Relaxed surfaces of DyRh3B2 (P6/mmm)

Miller indices refer to the conventional cell with roughly a = 5.4 Å, c = 3.1 Å. A slab's termination, or an adsorbate's site, needn't be the most stable one. Unless it was free, the lattice is the bulk crystal's, which may come from another functional.

A (11-21) slab with N added as an adsorbate (16 B, 8 Dy, 1 N and 24 Rh atoms), relaxed in RPBE with the first 25 atoms held:
49
Lattice="8.339 0 0 0 9.4156 0 0 0 23.5845" pbc="T T F"
Rh 1.05 0 6.7
Dy 5.795 0 7.381
B 2.038 1.644 7.444
B 6.246 2.795 7.379
B 6.246 6.62 7.379
B 2.038 7.771 7.444
Dy 1.361 4.708 7.5
Rh 4.205 2.483 7.607
Rh 4.205 6.933 7.607
Rh 8.237 2.287 7.655
Rh 8.237 7.129 7.655
Rh 6.846 4.708 8.128
Rh 3.134 0 8.453
B 4.222 1.644 9.473
Rh 2.139 2.386 9.482
B 0.002 3.305 9.502
B 0.002 6.11 9.502
Rh 2.139 7.03 9.482
B 4.222 7.772 9.473
Dy 8.275 0 9.585
Rh 6.306 2.4 9.6
Dy 4.053 4.708 9.609
Rh 6.306 7.016 9.6
Rh 5.314 0 10.466
Rh 1.253 4.708 10.618
Rh 0.262 2.294 11.49
Dy 6.656 4.688 11.515
Rh 0.258 7.078 11.499
Rh 4.391 7.067 11.526
B 6.54 7.98 11.548
Dy 2.474 9.355 11.524
B 6.539 1.45 11.585
Rh 4.428 2.304 11.602
B 2.344 3.079 11.604
B 2.305 6.402 11.694
Rh 3.455 4.685 12.581
Rh 7.95 9.387 12.852
Rh 6.561 7.042 13.367
Rh 2.359 2.201 13.46
Rh 6.688 2.424 13.452
Dy 5.145 0.02 13.585
B 4.51 3.057 13.634
B 4.555 6.387 13.647
Rh 2.647 7.158 13.608
B 0.328 1.828 13.666
Dy 0.817 4.772 13.827
B 0.181 7.557 14.033
Rh 5.509 4.678 14.36
N 0.979 6.8 14.828

A (11-21) slab with N added as an adsorbate (16 B, 8 Dy, 1 N and 24 Rh atoms), relaxed in RPBE with the first 25 atoms held:
49
Lattice="8.339 0 0 0 9.4156 0 0 0 23.5845" pbc="T T F"
Rh 1.05 0 6.7
Dy 5.795 0 7.381
B 2.038 1.644 7.444
B 6.246 2.795 7.379
B 6.246 6.62 7.379
B 2.038 7.771 7.444
Dy 1.361 4.708 7.5
Rh 4.205 2.483 7.607
Rh 4.205 6.933 7.607
Rh 8.237 2.287 7.655
Rh 8.237 7.129 7.655
Rh 6.846 4.708 8.128
Rh 3.134 0 8.453
B 4.222 1.644 9.473
Rh 2.139 2.386 9.482
B 0.002 3.305 9.502
B 0.002 6.11 9.502
Rh 2.139 7.03 9.482
B 4.222 7.772 9.473
Dy 8.275 0 9.585
Rh 6.306 2.4 9.6
Dy 4.053 4.708 9.609
Rh 6.306 7.016 9.6
Rh 5.314 0 10.466
Rh 1.253 4.708 10.618
Rh 0.277 2.348 11.542
Rh 0.277 7.068 11.542
Dy 2.393 0 11.599
B 6.466 1.641 11.567
Rh 4.402 2.331 11.588
B 2.313 3.084 11.641
Dy 6.593 4.708 11.59
B 2.313 6.331 11.641
Rh 4.402 7.084 11.588
B 6.466 7.775 11.567
Rh 7.483 0 12.402
Rh 3.505 4.708 12.622
Rh 2.455 2.301 13.521
Rh 6.682 2.402 13.492
Rh 6.682 7.014 13.492
Rh 2.455 7.114 13.521
Dy 5.026 0 13.627
B 4.601 3.061 13.662
Dy 0.828 4.708 13.667
B 4.601 6.355 13.662
B 0.494 1.383 13.813
B 0.494 8.033 13.813
N 0.493 0 14.083
Rh 5.543 4.708 14.461

A (11-21) slab (16 B, 8 Dy and 24 Rh atoms), relaxed in RPBE with the first 25 atoms held:
48
Lattice="8.339 0 0 0 9.4156 0 0 0 23.5845" pbc="T T F"
Rh 1.05 0 6.7
Dy 5.795 0 7.381
B 2.038 1.644 7.444
B 6.246 2.795 7.379
B 6.246 6.62 7.379
B 2.038 7.771 7.444
Dy 1.361 4.708 7.5
Rh 4.205 2.483 7.607
Rh 4.205 6.933 7.607
Rh 8.237 2.287 7.655
Rh 8.237 7.129 7.655
Rh 6.846 4.708 8.128
Rh 3.134 0 8.453
B 4.222 1.644 9.473
Rh 2.139 2.386 9.482
B 0.002 3.305 9.502
B 0.002 6.11 9.502
Rh 2.139 7.03 9.482
B 4.222 7.772 9.473
Dy 8.275 0 9.585
Rh 6.306 2.4 9.6
Dy 4.053 4.708 9.609
Rh 6.306 7.016 9.6
Rh 5.314 0 10.466
Rh 1.253 4.708 10.618
Dy 2.518 0 11.473
Rh 0.265 2.309 11.491
Dy 6.634 4.706 11.501
Rh 0.265 7.108 11.49
B 6.566 1.403 11.583
Rh 4.433 2.325 11.603
B 2.347 3.064 11.611
B 2.347 6.352 11.611
Rh 4.432 7.092 11.603
B 6.566 8.012 11.584
Rh 3.435 4.708 12.634
Rh 8.063 0 12.963
Rh 6.67 2.419 13.434
Rh 6.67 6.993 13.431
Rh 2.373 2.218 13.478
Rh 2.372 7.197 13.478
Dy 5.206 0 13.588
B 4.526 3.061 13.645
B 4.528 6.355 13.644
B 0.325 1.917 13.7
Dy 0.784 4.708 13.701
B 0.325 7.5 13.703
Rh 5.507 4.707 14.395
